Relaxed structures from a DFT study of Si substituting for Al at the coincidence interface of Al3Sc(111) with Ti(0001)

They can include metastable forms and reference structures, such as a clean host or a free molecule. Learned potentials proposed many of the starting structures, and made any amorphous part.

A periodic cell (Al53Sc18SiTi48), relaxed in r2SCAN with the first 24 atoms held:
120
Lattice="8.6688 5.0049 0 -8.6688 5.0049 0 -2.8896 1.6683 23.6332" pbc="T T T"
Ti -2.883 1.686 19.965
Ti -1.45 4.169 19.965
Ti -8.686 6.691 19.965
Ti -5.773 6.691 19.965
Ti -2.906 6.691 19.965
Ti 0.006 6.691 19.965
Ti 2.873 6.691 19.965
Ti -4.34 9.174 19.965
Ti 1.44 9.174 19.965
Ti -4.34 4.182 20.167
Ti 1.44 4.182 20.167
Ti -1.45 9.187 20.167
Al -2.848 3.321 22.355
Al -0.052 3.321 22.355
Al -10.119 5.904 22.355
Al -4.34 5.904 22.355
Al 1.44 5.904 22.355
Al -5.738 8.326 22.355
Al -2.941 8.326 22.355
Al 0.041 8.326 22.355
Al 2.838 8.326 22.355
Sc -7.229 5.851 22.47
Sc -1.45 5.851 22.47
Sc 4.329 5.851 22.47
Al 1.441 2.491 1.122
Al -8.656 5.025 1.123
Al -5.8 5.026 1.123
Al -2.877 5.025 1.124
Al -0.021 5.026 1.123
Al 2.902 5.025 1.124
Al 5.759 5.025 1.123
Al -1.449 7.497 1.123
Al 4.331 7.497 1.122
Sc -1.448 2.513 1.152
Sc -4.339 7.518 1.155
Sc 1.441 7.517 1.152
Al -1.447 0.847 3.517
Al -5.783 3.346 3.517
Al -2.89 3.347 3.518
Al -0.005 3.346 3.519
Al 2.891 3.345 3.522
Sc -7.225 5.848 3.493
Sc 4.333 5.849 3.492
Al -4.338 5.856 3.523
Sc -1.45 5.851 3.495
Al 1.443 5.853 3.519
Al -2.898 8.35 3.524
Al -0.001 8.351 3.518
Al -2.888 1.678 5.876
Al -0.001 1.679 5.875
Al -7.223 4.179 5.876
Sc -4.335 4.179 5.899
Al -1.448 4.182 5.875
Sc 1.442 4.183 5.901
Al 4.334 4.172 5.884
Al -5.772 6.688 5.884
Al -2.902 6.691 5.894
Al -0.003 6.685 5.875
Al 2.889 6.684 5.874
Sc -1.443 9.187 5.898
Sc -1.439 2.514 8.238
Al 1.431 2.536 8.243
Al 2.866 5.017 8.241
Sc 1.447 7.513 8.238
Al -4.333 2.532 8.276
Al -5.76 5.002 8.267
Al -2.911 5.005 8.267
Al 0.005 5.012 8.265
Al 5.801 5.005 8.267
Sc -4.366 7.537 8.322
Al -1.446 7.544 8.268
Al -0.012 10.011 8.274
Sc 4.309 5.779 10.54
Sc -7.177 5.906 10.54
Sc -1.454 5.854 10.55
Al -5.737 3.35 10.667
Al -2.944 3.341 10.667
Al 0.041 3.396 10.663
Si 2.75 3.425 10.718
Al -4.319 5.726 10.657
Al 1.422 5.788 10.662
Al 7.241 5.809 10.666
Al -2.776 8.398 10.659
Al -0.023 8.399 10.667
Ti -4.368 7.534 12.73
Ti -1.436 2.522 12.854
Ti 1.438 7.499 12.854
Ti -4.338 2.517 13.048
Ti -8.675 5.014 13.049
Ti -2.916 5.004 13.048
Ti 2.861 5 13.022
Ti -7.227 7.548 13.021
Ti -1.45 7.545 13.048
Ti -5.766 4.991 13.051
Ti -0.002 5.014 13.062
Ti -2.864 10.017 13.051
Ti -5.755 6.707 15.239
Ti -2.938 6.711 15.236
Ti -4.341 9.15 15.238
Ti -2.869 1.695 15.271
Ti -1.456 4.159 15.276
Ti -8.69 6.705 15.263
Ti 0.01 6.702 15.276
Ti 2.86 6.691 15.262
Ti 1.441 9.156 15.27
Ti -4.341 4.177 15.388
Ti 1.437 4.185 15.381
Ti -1.444 9.195 15.389
Ti -1.45 2.511 17.633
Ti -4.341 7.517 17.616
Ti 1.44 7.517 17.634
Ti -4.34 2.546 17.748
Ti -5.759 5.004 17.746
Ti -2.919 5.005 17.744
Ti 0.024 4.998 17.75
Ti 2.864 4.999 17.74
Ti -7.227 7.546 17.741
Ti -1.454 7.546 17.745
Ti -2.873 10.003 17.747
Ti -0.032 10.004 17.747

A periodic cell (Al53Sc18SiTi48), relaxed in r2SCAN with the first 24 atoms held:
120
Lattice="8.6688 5.0049 0 -8.6688 5.0049 0 -2.8896 1.6683 23.6332" pbc="T T T"
Ti -2.883 1.686 19.965
Ti -1.45 4.169 19.965
Ti -8.686 6.691 19.965
Ti -5.773 6.691 19.965
Ti -2.906 6.691 19.965
Ti 0.006 6.691 19.965
Ti 2.873 6.691 19.965
Ti -4.34 9.174 19.965
Ti 1.44 9.174 19.965
Ti -4.34 4.182 20.167
Ti 1.44 4.182 20.167
Ti -1.45 9.187 20.167
Al -2.848 3.321 22.355
Al -0.052 3.321 22.355
Al -10.119 5.904 22.355
Al -4.34 5.904 22.355
Al 1.44 5.904 22.355
Al -5.738 8.326 22.355
Al -2.941 8.326 22.355
Al 0.041 8.326 22.355
Al 2.838 8.326 22.355
Sc -7.229 5.851 22.47
Sc -1.45 5.851 22.47
Sc 4.329 5.851 22.47
Al 1.438 2.495 1.124
Al -8.658 5.028 1.122
Al -5.803 5.029 1.122
Al -2.88 5.027 1.121
Al -0.022 5.027 1.123
Al 2.898 5.027 1.125
Al 5.755 5.028 1.122
Al -1.451 7.499 1.12
Al 4.328 7.497 1.121
Sc -1.451 2.515 1.151
Sc -4.343 7.521 1.152
Sc 1.438 7.519 1.151
Al -1.451 0.855 3.517
Al -5.791 3.346 3.517
Al -2.894 3.349 3.514
Al -0.007 3.352 3.522
Al 2.877 3.354 3.528
Sc -7.231 5.852 3.492
Al -4.345 5.858 3.516
Sc -1.455 5.855 3.488
Al 1.437 5.853 3.522
Sc 4.328 5.854 3.492
Al -2.902 8.356 3.516
Al -0.004 8.354 3.514
Al -2.89 1.686 5.877
Al -0.006 1.686 5.873
Al -7.23 4.179 5.878
Sc -4.342 4.184 5.891
Al -1.461 4.191 5.859
Al 4.325 4.186 5.874
Al -5.789 6.69 5.873
Al -2.902 6.691 5.867
Al -0.016 6.694 5.859
Al 2.88 6.687 5.873
Sc -1.451 9.192 5.891
Sc 1.412 4.201 5.952
Sc -1.411 2.571 8.234
Al -2.933 5.012 8.245
Sc -4.335 7.518 8.232
Sc 1.411 7.46 8.234
Al -1.463 7.56 8.246
Al -4.335 2.533 8.26
Al 1.458 2.522 8.276
Al -5.772 4.99 8.262
Si 0.03 4.997 8.261
Al 2.891 5 8.275
Al 5.804 5.021 8.261
Al -0.015 10.012 8.259
Sc -7.217 5.845 10.546
Sc -1.399 5.823 10.475
Sc 4.341 5.845 10.546
Al 7.228 5.791 10.65
Al -5.728 3.371 10.652
Al -2.928 3.373 10.653
Al 0.072 3.362 10.674
Al 2.853 3.367 10.666
Al -4.319 5.79 10.657
Al 1.467 5.777 10.673
Al -2.831 8.366 10.659
Al -0.044 8.37 10.653
Ti -1.44 2.501 12.847
Ti -4.329 7.512 12.848
Ti 1.455 7.515 12.847
Ti -4.325 2.527 13.04
Ti -2.889 5.005 13.038
Ti 0.024 5 13.028
Ti -1.437 7.521 13.039
Ti -0.009 10.003 13.039
Ti -5.754 5.004 13.05
Ti 2.889 5.001 13.062
Ti -7.212 7.524 13.062
Ti -2.869 10.001 13.051
Ti -2.864 1.69 15.265
Ti -1.434 4.148 15.26
Ti -8.693 6.688 15.266
Ti -5.747 6.695 15.273
Ti -2.909 6.694 15.261
Ti 0.032 6.689 15.262
Ti 2.874 6.703 15.267
Ti -4.327 9.15 15.272
Ti 1.448 9.155 15.263
Ti -4.324 4.179 15.376
Ti 1.445 4.182 15.381
Ti -1.436 9.18 15.376
Ti -1.446 2.51 17.632
Ti -4.334 7.513 17.636
Ti 1.443 7.514 17.632
Ti -4.336 2.54 17.745
Ti -5.755 4.996 17.745
Ti -2.915 4.998 17.743
Ti 0.023 4.998 17.744
Ti 2.864 4.999 17.745
Ti -7.226 7.545 17.747
Ti -1.446 7.545 17.744
Ti -2.864 10.003 17.746
Ti -0.024 10.003 17.744

A periodic cell (Al53Sc18SiTi48), relaxed in r2SCAN with the first 24 atoms held:
120
Lattice="8.6688 5.0049 0 -8.6688 5.0049 0 -2.8896 1.6683 23.6332" pbc="T T T"
Ti -2.883 1.686 19.965
Ti -1.45 4.169 19.965
Ti -8.686 6.691 19.965
Ti -5.773 6.691 19.965
Ti -2.906 6.691 19.965
Ti 0.006 6.691 19.965
Ti 2.873 6.691 19.965
Ti -4.34 9.174 19.965
Ti 1.44 9.174 19.965
Ti -4.34 4.182 20.167
Ti 1.44 4.182 20.167
Ti -1.45 9.187 20.167
Al -2.848 3.321 22.355
Al -0.052 3.321 22.355
Al -10.119 5.904 22.355
Al -4.34 5.904 22.355
Al 1.44 5.904 22.355
Al -5.738 8.326 22.355
Al -2.941 8.326 22.355
Al 0.041 8.326 22.355
Al 2.838 8.326 22.355
Sc -7.229 5.851 22.47
Sc -1.45 5.851 22.47
Sc 4.329 5.851 22.47
Al 1.434 2.495 1.123
Al -8.663 5.031 1.124
Al -5.806 5.031 1.124
Al -2.885 5.03 1.124
Al -0.028 5.031 1.122
Al 2.896 5.031 1.125
Al 5.752 5.031 1.124
Al -1.456 7.502 1.122
Al 4.324 7.502 1.125
Sc -1.456 2.518 1.151
Sc -4.345 7.523 1.152
Sc 1.434 7.522 1.151
Al -1.461 0.859 3.52
Al -5.797 3.356 3.52
Al -2.903 3.353 3.518
Al -0.019 3.355 3.521
Al 2.878 3.354 3.521
Sc -7.241 5.86 3.497
Al -4.351 5.862 3.521
Sc -1.46 5.859 3.49
Al 1.429 5.862 3.52
Sc 4.317 5.859 3.497
Al -2.906 8.36 3.521
Al -0.012 8.36 3.518
Al -2.905 1.694 5.878
Al -0.017 1.695 5.885
Al -7.245 4.189 5.874
Sc -4.354 4.191 5.903
Al -1.465 4.189 5.872
Sc 1.428 4.194 5.895
Al 4.314 4.193 5.883
Al -5.799 6.697 5.884
Al -2.91 6.697 5.871
Al -0.018 6.699 5.873
Al 2.868 6.694 5.884
Sc -1.464 9.205 5.902
Sc -1.47 2.525 8.247
Al -0.015 5.025 8.231
Sc -4.342 7.52 8.228
Sc 1.422 7.545 8.236
Al -4.359 2.541 8.263
Al 1.442 2.569 8.325
Al -8.706 5.027 8.262
Al -5.78 5.023 8.271
Al -2.923 5.015 8.279
Al 2.846 4.992 8.326
Al 5.769 5.016 8.28
Al -1.463 7.556 8.273
Al 0.075 3.354 10.646
Sc -7.277 5.834 10.575
Sc -1.412 5.833 10.552
Al 1.438 5.77 10.586
Sc 4.296 5.902 10.586
Al -5.741 3.408 10.66
Al -2.952 3.394 10.68
Al 7.178 5.787 10.675
Al -4.328 5.87 10.709
Al -2.891 8.343 10.697
Al -0.076 8.374 10.664
Ti 2.888 3.366 10.797
Ti 1.46 7.466 12.825
Ti -1.446 2.495 12.864
Ti -5.765 5.041 13.035
Ti 0.134 4.989 13.002
Si 2.915 4.982 13.001
Ti -4.355 7.538 12.994
Ti -4.322 2.505 13.075
Ti -2.856 5.012 13.074
Ti -7.156 7.536 13.11
Ti -1.429 7.488 13.064
Ti -2.987 10.027 13.05
Ti -0.037 9.976 13.056
Ti -1.376 4.15 15.248
Ti 2.863 6.607 15.186
Ti 1.47 9.115 15.239
Ti -2.809 1.707 15.286
Ti 1.522 4.21 15.328
Ti -8.667 6.688 15.284
Ti -2.892 6.684 15.318
Ti -0.022 6.709 15.296
Ti -4.372 9.202 15.283
Ti -4.331 4.162 15.364
Ti -5.759 6.614 15.367
Ti -1.475 9.178 15.358
Ti -1.442 2.511 17.646
Ti 1.456 7.505 17.619
Ti -4.343 2.527 17.744
Ti -2.913 4.987 17.734
Ti 0.027 4.997 17.732
Ti 2.862 4.998 17.73
Ti -4.33 7.522 17.654
Ti -0.014 9.999 17.724
Ti -5.753 4.985 17.751
Ti -1.442 7.549 17.756
Ti -7.227 7.557 17.752
Ti -2.855 10 17.751

A slab (Al53Sc18SiTi48, net moment 13.1 μB), relaxed in r2SCAN with the first 24 atoms held:
120
Lattice="8.6688 5.0049 0 -8.6688 5.0049 0 0 0 34.34" pbc="T T F"
Ti -2.883 1.686 13.433
Ti -0.016 1.686 13.433
Ti 2.897 1.686 13.433
Ti -1.449 4.169 13.433
Ti 4.33 4.169 13.433
Ti -2.906 6.691 13.433
Ti 0.007 6.691 13.433
Ti 2.873 6.691 13.433
Ti 1.44 9.174 13.433
Ti -4.339 4.182 13.634
Ti 1.44 4.182 13.634
Ti 7.22 4.182 13.634
Al -1.449 0.899 15.823
Al -2.848 3.321 15.823
Al -0.051 3.321 15.823
Al 2.932 3.321 15.823
Al 5.728 3.321 15.823
Al -4.339 5.904 15.823
Al 1.44 5.904 15.823
Al 0.042 8.326 15.823
Al 2.839 8.326 15.823
Sc 1.44 0.845 15.938
Sc -1.449 5.85 15.938
Sc 4.33 5.85 15.938
Ti -0.008 0.007 6.525
Ti -4.338 2.518 6.524
Ti -1.449 2.512 6.497
Ti 1.441 2.518 6.524
Ti 4.331 2.512 6.497
Ti -5.779 5.012 6.525
Ti -2.898 5.012 6.525
Ti 0 5.012 6.525
Ti 2.881 5.012 6.525
Ti 5.779 5.012 6.526
Ti -1.449 7.523 6.524
Ti 1.441 7.517 6.497
Ti -2.892 1.68 8.726
Ti -0.006 1.68 8.725
Ti 2.887 1.68 8.726
Ti -7.229 4.178 8.726
Ti -1.449 4.178 8.726
Ti 4.33 4.178 8.726
Ti -2.895 6.685 8.725
Ti -0.003 6.685 8.726
Ti 2.884 6.685 8.725
Ti -4.339 4.182 8.771
Ti 1.44 4.182 8.771
Ti 7.22 4.182 8.771
Ti -1.448 2.512 11.129
Ti 4.331 2.512 11.129
Ti 1.441 7.517 11.129
Ti -4.338 2.548 11.215
Ti 1.441 2.548 11.216
Ti -5.752 4.996 11.216
Ti -2.924 4.996 11.216
Ti 0.027 4.996 11.216
Ti 2.855 4.996 11.216
Ti 5.806 4.996 11.216
Ti 8.634 4.996 11.215
Ti -1.448 7.553 11.215
Al -2.878 1.691 18.222
Al -0.021 1.69 18.224
Al 2.902 1.692 18.222
Sc -4.34 4.183 18.25
Al -1.45 4.161 18.221
Sc 1.439 4.183 18.25
Al 4.329 4.161 18.221
Sc 7.218 4.183 18.25
Al -2.911 6.696 18.224
Al 0.012 6.696 18.222
Al 2.868 6.695 18.224
Al 1.439 9.167 18.221
Al -0.011 0.015 20.618
Al -4.342 2.522 20.618
Sc -1.451 2.518 20.588
Al 1.438 2.523 20.62
Sc 4.327 2.518 20.592
Al -5.785 5.019 20.618
Al -2.901 5.018 20.617
Al -0.004 5.018 20.617
Al 2.878 5.018 20.62
Al 5.773 5.02 20.618
Al -1.452 7.529 20.617
Sc 1.438 7.523 20.588
Al -1.452 0.855 22.981
Sc 1.437 0.851 22.982
Al -5.789 3.353 22.98
Al -2.899 3.355 22.975
Al -0.005 3.357 22.979
Al 2.876 3.358 22.988
Al 5.771 3.358 22.979
Al -4.346 5.857 22.98
Sc -1.456 5.859 22.978
Al 1.437 5.853 22.98
Sc 4.328 5.859 22.981
Al -0.008 8.362 22.975
Sc -4.344 4.192 25.318
Sc 1.423 4.2 25.345
Sc 7.215 4.192 25.319
Al 0.015 1.673 25.377
Al 2.849 1.67 25.383
Al -7.234 4.216 25.386
Al -1.463 4.232 25.351
Al 4.327 4.229 25.379
Al -2.889 6.689 25.366
Al -0.048 6.682 25.356
Al 2.906 6.682 25.377
Al 5.751 6.684 25.389
Sc 4.318 2.535 27.666
Sc -1.415 2.597 27.662
Si -0.069 5.064 27.695
Sc 1.398 7.469 27.662
Al 1.462 2.498 27.832
Al -5.833 5.022 27.828
Al 2.925 5.025 27.831
Al -2.872 5.078 27.809
Al 5.757 5.072 27.828
Al -1.48 7.489 27.813
Al 0.01 0.037 27.855
Al -4.342 2.51 27.855

A slab (Al53Sc18SiTi48, net moment 13.1 μB), relaxed in r2SCAN with the first 24 atoms held:
120
Lattice="8.6688 5.0049 0 -8.6688 5.0049 0 0 0 34.34" pbc="T T F"
Ti -2.883 1.686 13.433
Ti -0.016 1.686 13.433
Ti 2.897 1.686 13.433
Ti -1.449 4.169 13.433
Ti 4.33 4.169 13.433
Ti -2.906 6.691 13.433
Ti 0.007 6.691 13.433
Ti 2.873 6.691 13.433
Ti 1.44 9.174 13.433
Ti -4.339 4.182 13.634
Ti 1.44 4.182 13.634
Ti 7.22 4.182 13.634
Al -1.449 0.899 15.823
Al -2.848 3.321 15.823
Al -0.051 3.321 15.823
Al 2.932 3.321 15.823
Al 5.728 3.321 15.823
Al -4.339 5.904 15.823
Al 1.44 5.904 15.823
Al 0.042 8.326 15.823
Al 2.839 8.326 15.823
Sc 1.44 0.845 15.938
Sc -1.449 5.85 15.938
Sc 4.33 5.85 15.938
Ti -0.008 0.007 6.524
Ti -4.339 2.518 6.524
Ti -1.449 2.512 6.498
Ti 1.44 2.518 6.524
Ti 4.33 2.512 6.498
Ti -5.78 5.012 6.525
Ti -2.898 5.012 6.525
Ti 0 5.012 6.525
Ti 2.881 5.012 6.525
Ti 5.779 5.012 6.526
Ti -1.449 7.523 6.524
Ti 1.441 7.517 6.498
Ti -2.892 1.68 8.726
Ti -0.006 1.68 8.725
Ti 2.887 1.68 8.726
Ti -7.229 4.178 8.726
Ti -1.449 4.178 8.726
Ti 4.33 4.178 8.727
Ti -2.895 6.685 8.725
Ti -0.003 6.685 8.726
Ti 2.884 6.685 8.725
Ti -4.339 4.182 8.77
Ti 1.44 4.182 8.771
Ti 7.22 4.182 8.771
Ti -1.448 2.512 11.13
Ti 4.331 2.512 11.129
Ti 1.441 7.517 11.129
Ti -4.338 2.548 11.216
Ti 1.441 2.548 11.215
Ti -5.752 4.996 11.216
Ti -2.924 4.996 11.216
Ti 0.027 4.996 11.216
Ti 2.855 4.996 11.216
Ti 5.806 4.996 11.216
Ti 8.634 4.996 11.216
Ti -1.448 7.553 11.215
Al -2.877 1.692 18.221
Al -0.022 1.691 18.223
Al 2.902 1.691 18.22
Sc -4.339 4.183 18.25
Al -1.451 4.163 18.223
Al 4.33 4.161 18.219
Sc 7.219 4.182 18.249
Al -2.91 6.695 18.223
Al 0.01 6.695 18.224
Al 2.867 6.695 18.223
Al 1.439 9.165 18.22
Sc 1.438 4.184 18.251
Al -0.012 0.009 20.619
Al -4.339 2.525 20.619
Sc -1.45 2.516 20.589
Al 1.437 2.523 20.616
Sc 4.327 2.518 20.585
Al -5.782 5.017 20.615
Al -2.896 5.019 20.622
Al -0.011 5.022 20.63
Al 2.877 5.018 20.617
Al 5.777 5.018 20.615
Al -1.45 7.523 20.622
Sc 1.44 7.522 20.589
Al -1.451 0.845 22.985
Sc 1.436 0.85 22.972
Al -5.78 3.357 22.983
Al -2.894 3.353 22.98
Al -0.011 3.354 22.98
Al 2.88 3.356 22.968
Al 5.764 3.358 22.961
Al -4.35 5.861 22.963
Sc -1.474 5.869 23.028
Al 1.435 5.86 22.982
Sc 4.329 5.859 22.972
Al -0.005 8.357 22.98
Al 2.833 1.672 25.341
Sc 1.447 4.184 25.317
Al 4.315 4.241 25.337
Sc -4.301 4.25 25.322
Si -2.841 6.66 25.346
Sc -1.487 9.128 25.322
Al 0.009 1.649 25.376
Al -7.229 4.213 25.375
Al -1.431 4.206 25.391
Al -0.01 6.665 25.396
Al 2.923 6.696 25.377
Al 5.756 6.678 25.378
Sc -4.282 7.497 27.53
Sc -1.435 2.513 27.666
Sc 1.458 7.523 27.667
Al 0.031 0.022 27.838
Al 1.467 2.475 27.814
Al -5.793 5.038 27.809
Al -0.003 5.026 27.849
Al 2.94 5.028 27.819
Al 5.76 5.027 27.807
Al 4.347 7.499 27.836
Al -2.833 5.023 27.862
Al -1.416 7.478 27.86

A slab (Al53Sc18SiTi48, net moment 11.2 μB), relaxed in r2SCAN with the first 24 atoms held:
120
Lattice="8.6688 5.0049 0 -8.6688 5.0049 0 0 0 34.34" pbc="T T F"
Ti -2.883 1.686 13.433
Ti -0.016 1.686 13.433
Ti 2.897 1.686 13.433
Ti -1.449 4.169 13.433
Ti 4.33 4.169 13.433
Ti -2.906 6.691 13.433
Ti 0.007 6.691 13.433
Ti 2.873 6.691 13.433
Ti 1.44 9.174 13.433
Ti -4.339 4.182 13.634
Ti 1.44 4.182 13.634
Ti 7.22 4.182 13.634
Al -1.449 0.899 15.823
Al -2.848 3.321 15.823
Al -0.051 3.321 15.823
Al 2.932 3.321 15.823
Al 5.728 3.321 15.823
Al -4.339 5.904 15.823
Al 1.44 5.904 15.823
Al 0.042 8.326 15.823
Al 2.839 8.326 15.823
Sc 1.44 0.845 15.938
Sc -1.449 5.85 15.938
Sc 4.33 5.85 15.938
Si 2.56 4.163 4.809
Ti 4.234 2.591 6.339
Ti 0.188 4.952 6.328
Ti 1.43 2.509 6.446
Ti 5.679 4.97 6.447
Ti 1.488 7.512 6.423
Ti -4.325 2.565 6.481
Ti 8.634 4.997 6.485
Ti -2.869 5.056 6.468
Ti -1.459 2.473 6.581
Ti -5.77 5.032 6.619
Ti -1.447 7.506 6.587
Ti 2.907 5.066 6.983
Ti 0.045 1.624 8.743
Ti 2.894 1.787 8.732
Ti -1.437 4.252 8.663
Ti 0.086 6.607 8.662
Ti 5.699 6.617 8.71
Ti -2.951 6.665 8.701
Ti 1.384 9.17 8.716
Ti -4.255 4.18 8.772
Ti 7.238 4.231 8.756
Ti 2.901 6.854 8.844
Ti 1.309 4.097 8.89
Ti 4.463 4.11 8.868
Ti -1.444 2.527 11.099
Ti -4.333 7.489 11.141
Ti 1.42 7.525 11.137
Ti 1.447 2.528 11.229
Ti -4.325 2.552 11.225
Ti -5.753 4.989 11.197
Ti -2.918 4.996 11.223
Ti 0.004 5.001 11.209
Ti 2.852 5 11.186
Ti 5.827 5.009 11.222
Ti 8.633 4.999 11.23
Ti -1.455 7.56 11.197
Al -2.877 1.692 18.22
Al -0.02 1.691 18.223
Al 2.902 1.692 18.222
Sc -4.338 4.183 18.248
Al -1.449 4.162 18.22
Al 4.329 4.161 18.221
Sc 7.22 4.183 18.247
Al -2.91 6.695 18.224
Al 0.013 6.696 18.221
Al 2.869 6.696 18.224
Al 1.44 9.166 18.219
Sc 1.44 4.183 18.255
Al -0.008 0.016 20.613
Al -4.341 2.522 20.613
Sc -1.449 2.519 20.588
Al 1.437 2.526 20.622
Sc 4.325 2.52 20.591
Al -5.786 5.02 20.611
Al -2.898 5.018 20.619
Al -0.003 5.02 20.625
Al 2.877 5.02 20.624
Al 5.773 5.023 20.611
Al -1.449 7.529 20.618
Sc 1.439 7.521 20.589
Sc 1.436 0.85 22.977
Al -1.45 0.856 22.97
Al -5.789 3.352 22.969
Al -2.884 3.352 22.983
Al -0.001 3.362 22.988
Al 2.879 3.359 22.997
Al 5.772 3.365 22.964
Al 1.436 5.849 22.989
Al -4.348 5.852 22.963
Sc -1.459 5.864 22.984
Sc 4.33 5.863 22.978
Al 0.004 8.353 22.984
Sc -4.353 4.185 25.293
Sc 7.217 4.204 25.295
Al -2.903 6.696 25.343
Al 0.003 1.694 25.369
Al 2.865 1.662 25.356
Al -7.232 4.226 25.394
Al -1.466 4.226 25.378
Sc 1.426 4.198 25.404
Al 4.341 4.223 25.357
Al -0.043 6.687 25.382
Al 2.882 6.682 25.369
Al 5.745 6.679 25.392
Sc 4.344 2.517 27.646
Al 1.497 2.344 27.731
Sc -1.405 2.558 27.684
Al 3.069 5.067 27.733
Sc 1.433 7.475 27.684
Al -5.788 4.992 27.833
Al -2.935 5.046 27.771
Al 5.801 5.045 27.828
Al -1.487 7.554 27.775
Al -4.304 2.52 27.854
Al -8.651 4.998 27.854
